Relaxed structures from a DFT study of an adlayer of NH3 on Ni-terminated δ-Ni2Si(100) (axes b < a < c)

They can include metastable forms and reference structures, such as a clean host or a free molecule. Learned potentials proposed many of the starting structures, and made any amorphous part.

A slab (H21N7Ni48Si24), relaxed in rev-vdW-DF2 with the first 32 atoms held:
100
Lattice="10.2355 0 0 -0.551 10.2207 0 0 0 22.5" pbc="T T F"
Ni 0.311 1.679 6
Ni 7.85 4.234 6
Ni 5.154 6.789 6
Ni 2.457 9.344 6
Ni 4.737 0.949 6.646
Ni 2.041 3.504 6.646
Ni 9.58 6.059 6.646
Ni 6.883 8.614 6.646
Si 9.008 0.055 6.872
Si 6.311 2.61 6.872
Si 3.615 5.165 6.872
Si 0.918 7.72 6.872
Si 2.542 1.332 7.232
Si -0.155 3.887 7.232
Si 7.384 6.443 7.232
Si 4.687 8.998 7.232
Ni 8.507 2.226 7.459
Ni 5.81 4.782 7.459
Ni 3.114 7.337 7.459
Ni 0.417 9.892 7.459
Ni 6.777 0.401 8.104
Ni 4.081 2.956 8.104
Ni 1.384 5.511 8.104
Ni 8.923 8.067 8.104
Ni 0.762 2.154 8.508
Ni 8.3 4.709 8.508
Ni 5.604 7.264 8.508
Ni 2.907 9.819 8.508
Ni 9.268 0.329 9.154
Ni 6.571 2.884 9.154
Ni 3.874 5.439 9.154
Ni 1.178 7.994 9.154
Si 5.007 1.23 9.319
Si 2.305 3.782 9.292
Si 9.841 6.338 9.282
Si 7.143 8.902 9.306
Si 0.656 10.151 9.745
Si 8.742 2.463 9.772
Si 6.056 5.023 9.767
Si 3.345 7.577 9.792
Ni 2.791 1.599 9.877
Ni 0.071 4.133 9.865
Ni 7.63 6.713 9.864
Ni 4.927 9.26 9.903
Ni 4.546 3.446 10.641
Ni 1.782 5.933 10.557
Ni 9.386 8.576 10.64
Ni 7.239 0.9 10.661
Ni 0.26 1.594 11.103
Ni 7.805 4.165 11.087
Ni 5.17 6.743 11.052
Ni 2.403 9.351 11.051
Ni 4.682 0.897 11.528
Ni 1.97 3.456 11.493
Ni 9.525 6.009 11.485
Ni 6.835 8.573 11.513
Si 2.475 1.291 12.132
Si -0.205 3.85 12.136
Si 3.517 5.065 12.135
Si 7.355 6.379 12.115
Si 0.824 7.628 12.092
Si 6.21 2.507 12.204
Si 4.635 8.921 12.195
Si 8.375 10.172 12.182
Ni 3.065 7.284 12.255
Ni 5.774 4.739 12.527
Ni 8.465 2.19 12.555
Ni 0.387 9.854 12.599
Ni 1.312 5.431 12.932
Ni 6.686 0.272 12.983
Ni 3.973 2.845 12.971
Ni 8.842 7.932 12.969
H 2.147 9.198 14.248
H 2.205 3.258 14.543
N 5.853 5.238 14.53
N 1.235 9.62 14.498
H 5.138 1.096 14.62
N 8.927 2.3 14.569
H 9.942 2.162 14.656
H 5.2 6.025 14.658
H 7.27 8.623 14.668
H 6.788 5.544 14.825
H 0 6.301 14.801
N 5.894 0.447 14.896
N 3.174 3.125 14.869
N 0.873 5.766 14.909
N 8.216 8.29 14.911
H 8.691 3.201 15.005
H 1.964 0.245 15.054
H 8.466 1.552 15.099
H 5.566 4.463 15.137
H 0.75 8.941 15.097
H 4.902 9.802 15.229
H 1.569 6.38 15.347
H 3.432 3.994 15.354
H 8.691 9.079 15.367
H 0.691 4.982 15.548
H 3.185 2.369 15.565
H 8.125 7.539 15.607
H 6.396 0.867 15.688

A slab (H21N7Ni48Si24), relaxed in rev-vdW-DF2 with the first 32 atoms held:
100
Lattice="10.2355 0 0 -0.551 10.2207 0 0 0 22.5" pbc="T T F"
Ni 0.311 1.679 6
Ni 7.85 4.234 6
Ni 5.154 6.789 6
Ni 2.457 9.344 6
Ni 4.737 0.949 6.646
Ni 2.041 3.504 6.646
Ni 9.58 6.059 6.646
Ni 6.883 8.614 6.646
Si 9.008 0.055 6.872
Si 6.311 2.61 6.872
Si 3.615 5.165 6.872
Si 0.918 7.72 6.872
Si 2.542 1.332 7.232
Si -0.155 3.887 7.232
Si 7.384 6.443 7.232
Si 4.687 8.998 7.232
Ni 8.507 2.226 7.459
Ni 5.81 4.782 7.459
Ni 3.114 7.337 7.459
Ni 0.417 9.892 7.459
Ni 6.777 0.401 8.104
Ni 4.081 2.956 8.104
Ni 1.384 5.511 8.104
Ni 8.923 8.067 8.104
Ni 0.762 2.154 8.508
Ni 8.3 4.709 8.508
Ni 5.604 7.264 8.508
Ni 2.907 9.819 8.508
Ni 9.268 0.329 9.154
Ni 6.571 2.884 9.154
Ni 3.874 5.439 9.154
Ni 1.178 7.994 9.154
Si 5.001 1.228 9.293
Si 2.307 3.788 9.319
Si 9.852 6.334 9.306
Si 7.147 8.891 9.283
Si 0.663 10.145 9.745
Si 8.734 2.47 9.792
Si 6.038 5.04 9.768
Si 3.337 7.585 9.771
Ni 2.795 1.595 9.878
Ni 0.094 4.141 9.904
Ni 7.641 6.703 9.864
Ni 4.92 9.236 9.866
Ni 7.176 0.821 10.557
Ni 4.545 3.447 10.64
Ni 9.406 8.556 10.64
Ni 1.858 6 10.661
Ni 0.321 1.625 11.051
Ni 7.804 4.248 11.052
Ni 5.086 6.742 11.086
Ni 2.375 9.289 11.103
Ni 4.694 0.875 11.494
Ni 1.992 3.446 11.528
Ni 9.542 6.009 11.512
Ni 6.836 8.556 11.485
Si 2.505 1.263 12.133
Si 6.217 2.507 12.137
Si 7.324 6.409 12.114
Si 4.654 8.945 12.137
Si 8.37 10.176 12.092
Si 10.007 3.831 12.195
Si 3.517 5.059 12.203
Si 0.82 7.634 12.182
Ni 8.457 2.175 12.255
Ni 5.769 4.743 12.525
Ni 3.079 7.293 12.557
Ni 0.381 9.86 12.6
Ni 6.702 0.325 12.932
Ni 3.976 2.843 12.971
Ni 1.26 5.414 12.983
Ni 8.793 7.979 12.969
H 0.173 1.361 14.246
N 0.65 0.477 14.498
H 4.484 1.103 14.547
N 6.238 4.872 14.531
H 2.159 3.905 14.615
N 3.146 7.779 14.568
H 2.929 8.782 14.637
H 7.063 4.275 14.681
H 9.567 6.442 14.665
H 6.476 5.83 14.818
H 7.091 9.289 14.808
N 4.303 2.066 14.87
N 1.48 4.633 14.895
N 9.179 7.367 14.91
N 6.51 10.133 14.911
H 4.059 7.62 15.015
H 1.484 0.709 15.052
H 5.473 4.543 15.13
H 2.43 7.27 15.1
H -0.547 10.174 15.101
H 0.638 4.155 15.238
H 7.637 0.643 15.344
H 5.16 2.369 15.349
H -0.299 7.884 15.374
H 3.552 2.039 15.571
H 8.431 7.229 15.601
H 5.737 9.914 15.552
H 1.885 5.154 15.682

A slab (H21N7Ni48Si24), relaxed in rev-vdW-DF2 with the first 32 atoms held:
100
Lattice="10.2355 0 0 -0.551 10.2207 0 0 0 22.5" pbc="T T F"
Ni 0.311 1.679 6
Ni 7.85 4.234 6
Ni 5.154 6.789 6
Ni 2.457 9.344 6
Ni 4.737 0.949 6.646
Ni 2.041 3.504 6.646
Ni 9.58 6.059 6.646
Ni 6.883 8.614 6.646
Si 9.008 0.055 6.872
Si 6.311 2.61 6.872
Si 3.615 5.165 6.872
Si 0.918 7.72 6.872
Si 2.542 1.332 7.232
Si -0.155 3.887 7.232
Si 7.384 6.443 7.232
Si 4.687 8.998 7.232
Ni 8.507 2.226 7.459
Ni 5.81 4.782 7.459
Ni 3.114 7.337 7.459
Ni 0.417 9.892 7.459
Ni 6.777 0.401 8.104
Ni 4.081 2.956 8.104
Ni 1.384 5.511 8.104
Ni 8.923 8.067 8.104
Ni 0.762 2.154 8.508
Ni 8.3 4.709 8.508
Ni 5.604 7.264 8.508
Ni 2.907 9.819 8.508
Ni 9.268 0.329 9.154
Ni 6.571 2.884 9.154
Ni 3.874 5.439 9.154
Ni 1.178 7.994 9.154
Si 4.997 1.236 9.306
Si 2.31 3.785 9.319
Si 9.844 6.338 9.293
Si 7.145 8.893 9.282
Si 8.746 2.486 9.745
Si 6.046 5.018 9.771
Si 3.36 7.578 9.767
Si 0.648 10.132 9.792
Ni 2.781 1.595 9.903
Ni 0.094 4.154 9.878
Ni 7.609 6.688 9.866
Ni 4.934 9.268 9.864
Ni 7.24 0.91 10.639
Ni 1.849 6.001 10.641
Ni 9.321 8.488 10.557
Ni 4.543 3.455 10.661
Ni 0.257 1.685 11.051
Ni 7.799 4.149 11.102
Ni 5.11 6.72 11.087
Ni 2.474 9.298 11.052
Ni 4.689 0.908 11.513
Ni 1.986 3.452 11.528
Ni 9.508 6.011 11.494
Ni 6.828 8.564 11.485
Si 10.014 3.847 12.133
Si 7.333 6.406 12.137
Si 0.82 7.62 12.137
Si 4.658 8.935 12.115
Si 8.363 10.183 12.092
Si 2.489 1.255 12.195
Si 6.23 2.507 12.182
Si 3.513 5.062 12.203
Ni 0.368 9.839 12.255
Ni 3.077 7.294 12.526
Ni 8.477 2.188 12.599
Ni 5.768 4.745 12.556
Ni 8.85 7.987 12.932
Ni 6.696 0.267 12.968
Ni 3.989 2.827 12.983
Ni 1.276 5.4 12.971
H 0 1.531 14.249
N 9.325 1.954 14.498
H 9.746 5.818 14.543
N 3.172 7.777 14.532
H 2.436 3.646 14.616
H 7.257 4.695 14.645
N 6.242 4.844 14.569
H 5.122 0.957 14.666
H 2.527 8.567 14.674
H 4.112 8.072 14.822
H 7.539 8.856 14.804
N 6.066 0.621 14.911
N 3.197 3.004 14.895
N 0.48 5.684 14.869
N 8.414 8.323 14.909
H 6.019 5.744 15.013
H 8.838 1.277 15.098
H 9.505 2.8 15.054
H 5.779 4.096 15.098
H 2.884 6.997 15.133
H 2.762 2.138 15.235
H 9.11 8.939 15.345
H 6.542 1.406 15.372
H 0.739 6.553 15.354
H 0.488 4.929 15.567
H 8.236 7.54 15.55
H 5.42 10.088 15.603
H 3.697 3.433 15.683

A slab (H21N7Ni48Si24), relaxed in rev-vdW-DF2 with the first 32 atoms held:
100
Lattice="10.2355 0 0 -0.551 10.2207 0 0 0 22.5" pbc="T T F"
Ni 0.311 1.679 6
Ni 7.85 4.234 6
Ni 5.154 6.789 6
Ni 2.457 9.344 6
Ni 4.737 0.949 6.646
Ni 2.041 3.504 6.646
Ni 9.58 6.059 6.646
Ni 6.883 8.614 6.646
Si 9.008 0.055 6.872
Si 6.311 2.61 6.872
Si 3.615 5.165 6.872
Si 0.918 7.72 6.872
Si 2.542 1.332 7.232
Si -0.155 3.887 7.232
Si 7.384 6.443 7.232
Si 4.687 8.998 7.232
Ni 8.507 2.226 7.459
Ni 5.81 4.782 7.459
Ni 3.114 7.337 7.459
Ni 0.417 9.892 7.459
Ni 6.777 0.401 8.104
Ni 4.081 2.956 8.104
Ni 1.384 5.511 8.104
Ni 8.923 8.067 8.104
Ni 0.762 2.154 8.508
Ni 8.3 4.709 8.508
Ni 5.604 7.264 8.508
Ni 2.907 9.819 8.508
Ni 9.268 0.329 9.154
Ni 6.571 2.884 9.154
Ni 3.874 5.439 9.154
Ni 1.178 7.994 9.154
Si 4.997 1.236 9.303
Si 2.31 3.785 9.319
Si 9.844 6.338 9.295
Si 7.145 8.893 9.283
Si 8.746 2.486 9.745
Si 6.047 5.018 9.769
Si 3.359 7.577 9.77
Si 0.648 10.132 9.792
Ni 2.781 1.595 9.903
Ni 0.093 4.155 9.879
Ni 7.61 6.688 9.868
Ni 4.934 9.268 9.862
Ni 7.24 0.91 10.639
Ni 1.848 6.001 10.64
Ni 9.321 8.487 10.558
Ni 4.544 3.455 10.659
Ni 0.257 1.686 11.051
Ni 7.8 4.15 11.102
Ni 5.114 6.717 11.086
Ni 2.473 9.299 11.053
Ni 4.689 0.91 11.51
Ni 1.985 3.452 11.527
Ni 9.508 6.013 11.497
Ni 6.826 8.565 11.485
Si 10.013 3.848 12.136
Si 7.332 6.409 12.14
Si 0.822 7.621 12.144
Si 4.654 8.939 12.112
Si 8.362 10.184 12.091
Si 2.49 1.256 12.195
Si 6.231 2.507 12.177
Si 3.516 5.06 12.198
Ni 0.368 9.84 12.254
Ni 3.078 7.292 12.52
Ni 8.477 2.189 12.601
Ni 5.769 4.746 12.56
Ni 8.85 7.99 12.933
Ni 6.695 0.268 12.967
Ni 3.991 2.827 12.982
Ni 1.279 5.399 12.971
H -0.002 1.509 14.243
N 9.332 1.949 14.498
N 3.251 7.697 14.537
H 2.433 3.636 14.611
H 7.31 4.58 14.582
N 6.303 4.79 14.563
H 9.762 5.835 14.555
H 5.117 0.961 14.653
H 2.644 8.501 14.748
H 4.215 7.943 14.796
H 7.556 8.87 14.815
N 6.052 0.606 14.908
N 3.204 3.008 14.894
N 0.497 5.695 14.873
N 8.428 8.331 14.912
H 9.533 2.794 15.049
H 6.156 5.69 15.039
H 8.839 1.284 15.106
H 5.824 4.057 15.098
H 2.961 6.899 15.112
H 2.784 2.141 15.251
H 0.769 6.566 15.348
H 9.133 8.943 15.341
H 6.533 1.373 15.395
H 0.505 4.945 15.576
H 8.251 7.55 15.556
H 5.382 10.059 15.581
H 3.704 3.457 15.671

A slab (H24N8Ni48Si24), relaxed in rev-vdW-DF2 with the first 32 atoms held:
104
Lattice="10.2355 0 0 -0.551 10.2207 0 0 0 22.5" pbc="T T F"
Ni 0.311 1.679 6
Ni 7.85 4.234 6
Ni 5.154 6.789 6
Ni 2.457 9.344 6
Ni 4.737 0.949 6.646
Ni 2.041 3.504 6.646
Ni 9.58 6.059 6.646
Ni 6.883 8.614 6.646
Si 9.008 0.055 6.872
Si 6.311 2.61 6.872
Si 3.615 5.165 6.872
Si 0.918 7.72 6.872
Si 2.542 1.332 7.232
Si -0.155 3.887 7.232
Si 7.384 6.443 7.232
Si 4.687 8.998 7.232
Ni 8.507 2.226 7.459
Ni 5.81 4.782 7.459
Ni 3.114 7.337 7.459
Ni 0.417 9.892 7.459
Ni 6.777 0.401 8.104
Ni 4.081 2.956 8.104
Ni 1.384 5.511 8.104
Ni 8.923 8.067 8.104
Ni 0.762 2.154 8.508
Ni 8.3 4.709 8.508
Ni 5.604 7.264 8.508
Ni 2.907 9.819 8.508
Ni 9.268 0.329 9.154
Ni 6.571 2.884 9.154
Ni 3.874 5.439 9.154
Ni 1.178 7.994 9.154
Si 5.003 1.234 9.298
Si 2.307 3.789 9.298
Si 9.845 6.344 9.298
Si 7.149 8.9 9.298
Si 8.749 2.473 9.763
Si 6.052 5.028 9.763
Si 3.355 7.583 9.763
Si 0.659 10.138 9.763
Ni 2.782 1.598 9.87
Ni 0.085 4.153 9.869
Ni 7.624 6.708 9.869
Ni 4.928 9.264 9.869
Ni 7.238 0.888 10.637
Ni 4.541 3.443 10.637
Ni 1.845 5.998 10.637
Ni 9.384 8.553 10.637
Ni 0.253 1.598 11.089
Ni 7.792 4.153 11.089
Ni 5.095 6.708 11.089
Ni 2.399 9.263 11.089
Ni 4.655 0.893 11.495
Ni 1.958 3.448 11.495
Ni 9.497 6.003 11.495
Ni 6.8 8.559 11.495
Si 2.456 1.277 12.123
Si 6.207 2.488 12.146
Si 9.995 3.833 12.123
Si 3.51 5.043 12.146
Si 7.299 6.388 12.123
Si 0.814 7.598 12.146
Si 4.602 8.943 12.123
Si 8.353 10.153 12.146
Ni 8.455 2.171 12.561
Ni 5.759 4.726 12.561
Ni 3.062 7.281 12.561
Ni 0.365 9.836 12.561
Ni 6.666 0.263 12.96
Ni 3.969 2.818 12.96
Ni 1.272 5.373 12.96
Ni 8.811 7.928 12.96
H -0.041 2.057 14.407
H 7.497 4.615 14.41
H 4.8 7.168 14.409
H 2.104 9.722 14.408
N 9.174 2.064 14.54
N 6.476 4.619 14.541
N 3.779 7.175 14.541
N 1.083 9.73 14.541
H 5.155 1.031 14.667
H 2.46 3.59 14.667
H -0.237 6.145 14.667
H 7.302 8.702 14.666
N 6.02 0.522 14.911
N 3.324 3.079 14.911
N 0.627 5.634 14.911
N 8.165 8.189 14.91
H 8.913 1.163 14.961
H 6.217 3.716 14.959
H 3.518 6.274 14.961
H 0.822 8.828 14.961
H 1.408 0.254 15.216
H 8.948 2.809 15.216
H 6.247 5.362 15.218
H 3.553 7.92 15.216
H 6.569 1.135 15.528
H 3.057 2.255 15.465
H 3.873 3.691 15.528
H 0.36 4.81 15.465
H 1.176 6.246 15.529
H 7.895 7.365 15.463
H 8.715 8.799 15.53
H 5.205 9.918 15.465

A slab (H24N8Ni48Si24), relaxed in rev-vdW-DF2 with the first 32 atoms held:
104
Lattice="10.2355 0 0 -0.551 10.2207 0 0 0 22.5" pbc="T T F"
Ni 0.311 1.679 6
Ni 7.85 4.234 6
Ni 5.154 6.789 6
Ni 2.457 9.344 6
Ni 4.737 0.949 6.646
Ni 2.041 3.504 6.646
Ni 9.58 6.059 6.646
Ni 6.883 8.614 6.646
Si 9.008 0.055 6.872
Si 6.311 2.61 6.872
Si 3.615 5.165 6.872
Si 0.918 7.72 6.872
Si 2.542 1.332 7.232
Si -0.155 3.887 7.232
Si 7.384 6.443 7.232
Si 4.687 8.998 7.232
Ni 8.507 2.226 7.459
Ni 5.81 4.782 7.459
Ni 3.114 7.337 7.459
Ni 0.417 9.892 7.459
Ni 6.777 0.401 8.104
Ni 4.081 2.956 8.104
Ni 1.384 5.511 8.104
Ni 8.923 8.067 8.104
Ni 0.762 2.154 8.508
Ni 8.3 4.709 8.508
Ni 5.604 7.264 8.508
Ni 2.907 9.819 8.508
Ni 9.268 0.329 9.154
Ni 6.571 2.884 9.154
Ni 3.874 5.439 9.154
Ni 1.178 7.994 9.154
Si 5.006 1.232 9.29
Si 2.31 3.789 9.305
Si 9.848 6.343 9.29
Si 7.152 8.9 9.305
Si 8.743 2.48 9.752
Si 6.045 5.029 9.772
Si 3.35 7.59 9.752
Si 0.652 10.14 9.772
Ni 2.788 1.593 9.861
Ni 0.092 4.149 9.87
Ni 7.63 6.703 9.861
Ni 4.934 9.259 9.87
Ni 7.248 0.886 10.644
Ni 4.545 3.432 10.641
Ni 1.855 5.996 10.645
Ni 9.387 8.542 10.641
Ni 0.231 1.609 11.082
Ni 7.783 4.146 11.103
Ni 5.073 6.72 11.082
Ni 2.39 9.256 11.103
Ni 4.657 0.9 11.484
Ni 1.95 3.434 11.502
Ni 9.5 6.01 11.484
Ni 6.793 8.544 11.502
Si 2.436 1.272 12.106
Si 9.972 3.853 12.121
Si 3.494 5.034 12.148
Si 7.279 6.382 12.106
Si 4.578 8.963 12.121
Si 8.336 10.145 12.148
Si 6.209 2.482 12.167
Si 0.816 7.592 12.167
Ni 5.74 4.719 12.542
Ni 0.347 9.83 12.542
Ni 8.461 2.169 12.592
Ni 3.068 7.279 12.592
Ni 6.632 0.286 12.96
Ni 3.921 2.835 12.975
Ni 1.238 5.396 12.96
Ni 8.763 7.945 12.975
H 0.088 2.202 14.334
H 4.931 7.311 14.333
N 9.324 2.037 14.52
N 3.932 7.146 14.52
H 4.385 1.052 14.551
H 7.11 4.077 14.551
N 6.308 4.725 14.555
H 9.227 6.163 14.552
H 1.715 9.188 14.553
N 0.914 9.836 14.556
H 1.788 0.517 14.931
H 9.248 1.074 14.873
N 4.239 2.024 14.864
H 2.197 4.165 14.851
N 1.461 4.882 14.948
H 6.631 5.626 14.932
H 3.855 6.184 14.874
N 9.081 7.135 14.864
H 7.04 9.275 14.851
N 6.303 9.992 14.948
H 5.6 4.358 15.202
H 0.205 9.471 15.203
H 5.114 2.298 15.331
H 9.027 2.679 15.268
H -0.28 7.41 15.332
H 3.636 7.789 15.268
H 0.658 4.438 15.411
H 5.501 9.548 15.411
H 7.2 0.493 15.593
H 3.5 2.029 15.579
H 1.806 5.604 15.593
H 8.342 7.141 15.578
